Relaxed crystal structures

Y4HfN4 (R-3m), relaxed in r2SCAN:
{"group": "R-3m", "cell": {"a": 3.396, "c": 42.606}, "sites": [["Y", "6c", 0, 0, 0.2052], ["Y", "6c", 0, 0, 0.3969], ["Hf", "3a", 0, 0, 0], ["N", "6c", 0, 0, 0.0976], ["N", "6c", 0, 0, 0.3051]]}

Sc4TiN4 (R-3m), relaxed in r2SCAN:
{"group": "R-3m", "cell": {"a": 3.153, "c": 38.803}, "sites": [["Sc", "6c", 0, 0, 0.2048], ["Sc", "6c", 0, 0, 0.3965], ["Ti", "3a", 0, 0, 0], ["N", "6c", 0, 0, 0.0991], ["N", "6c", 0, 0, 0.3029]]}

La4ThN4 (R-3m), relaxed in r2SCAN:
{"group": "R-3m", "cell": {"a": 3.712, "c": 47.209}, "sites": [["La", "6c", 0, 0, 0.2075], ["La", "6c", 0, 0, 0.3977], ["Th", "3a", 0, 0, 0], ["N", "6c", 0, 0, 0.0986], ["N", "6c", 0, 0, 0.305]]}

Y4ThN4 (R-3m), relaxed in r2SCAN:
{"group": "R-3m", "cell": {"a": 3.522, "c": 43.727}, "sites": [["Y", "6c", 0, 0, 0.2046], ["Y", "6c", 0, 0, 0.3996], ["Th", "3a", 0, 0, 0], ["N", "6c", 0, 0, 0.1015], ["N", "6c", 0, 0, 0.2978]]}
